Relaxed crystal structures

CaPb3 (Pm-3m), relaxed in PBE:
{"group": "Pm-3m", "cell": {"a": 4.962}, "sites": [["Ca", "1a", 0, 0, 0], ["Pb", "3c", 0, 0.5, 0.5]]}

BaPb3 (Pm-3m), relaxed in PBE:
{"group": "Pm-3m", "cell": {"a": 5.145}, "sites": [["Ba", "1a", 0, 0, 0], ["Pb", "3c", 0, 0.5, 0.5]]}

CaPd3 (Pm-3m), relaxed in PBE:
{"group": "Pm-3m", "cell": {"a": 4.129}, "sites": [["Ca", "1a", 0, 0, 0], ["Pd", "3c", 0, 0.5, 0.5]]}

Y3Sn (Pm-3m), relaxed in PBE:
{"group": "Pm-3m", "cell": {"a": 4.834}, "sites": [["Sn", "1a", 0, 0, 0], ["Y", "3c", 0, 0.5, 0.5]]}

CaLa3 (Pm-3m), relaxed in PBE:
{"group": "Pm-3m", "cell": {"a": 5.332}, "sites": [["Ca", "1a", 0, 0, 0], ["La", "3c", 0, 0.5, 0.5]]}

La3Mg (Pm-3m), relaxed in PBE:
{"group": "Pm-3m", "cell": {"a": 5.129}, "sites": [["Mg", "1a", 0, 0, 0], ["La", "3c", 0, 0.5, 0.5]]}

La3Y (Pm-3m), relaxed in PBE:
{"group": "Pm-3m", "cell": {"a": 5.238}, "sites": [["Y", "1a", 0, 0, 0], ["La", "3c", 0, 0.5, 0.5]]}

La3Lu (Pm-3m), relaxed in PBE:
{"group": "Pm-3m", "cell": {"a": 5.193}, "sites": [["Lu", "1a", 0, 0, 0], ["La", "3c", 0, 0.5, 0.5]]}
